Relaxed crystal structures

CsTmZnTe3 (Cmcm), relaxed in r2SCAN:
{"group": "Cmcm", "cell": {"a": 4.379, "b": 17.099, "c": 11.601}, "sites": [["Cs", "4c", 0, 0.2541, 0.25], ["Tm", "4a", 0, 0, 0], ["Zn", "4c", 0, 0.5382, 0.25], ["Te", "4c", 0, 0.9421, 0.25], ["Te", "8f", 0, 0.3814, 0.5563]]}

Cs8Te3 (Pm-3m), relaxed in r2SCAN:
{"group": "Pm-3m", "cell": {"a": 9.071}, "sites": [["Cs", "8g", 0.256, 0.256, 0.256], ["Te", "3c", 0, 0.5, 0.5]]}

Cs8Te3 (Pmmm), relaxed in r2SCAN:
{"group": "Pmmm", "cell": {"a": 6.401, "b": 9.132, "c": 12.844}, "sites": [["Cs", "2m", 0, 0.246, 0], ["Cs", "2n", 0, 0.2695, 0.5], ["Cs", "4v", 0.5, 0.2575, 0.2389], ["Te", "1b", 0.5, 0, 0], ["Te", "2r", 0, 0.5, 0.2456]]}

Cs2Te (Pbcm), relaxed in r2SCAN:
{"group": "Pbcm", "cell": {"a": 9.25, "b": 9.461, "c": 7.913}, "sites": [["Cs", "4c", 0.0365, 0.25, 0], ["Cs", "4d", 0.3709, 0.582, 0.25], ["Te", "4d", 0.2385, 0.9692, 0.25]]}

Cs2O (P21/c), relaxed in r2SCAN:
{"group": "P2_1/c", "cell": {"a": 7.083, "b": 7.405, "c": 7.141, "beta": 98.31}, "sites": [["O", "4e", 0.2715, 0.0385, 0.1834], ["Cs", "4e", 0.0906, 0.4092, 0.2788], ["Cs", "4e", 0.4578, 0.7605, 0.4859]]}
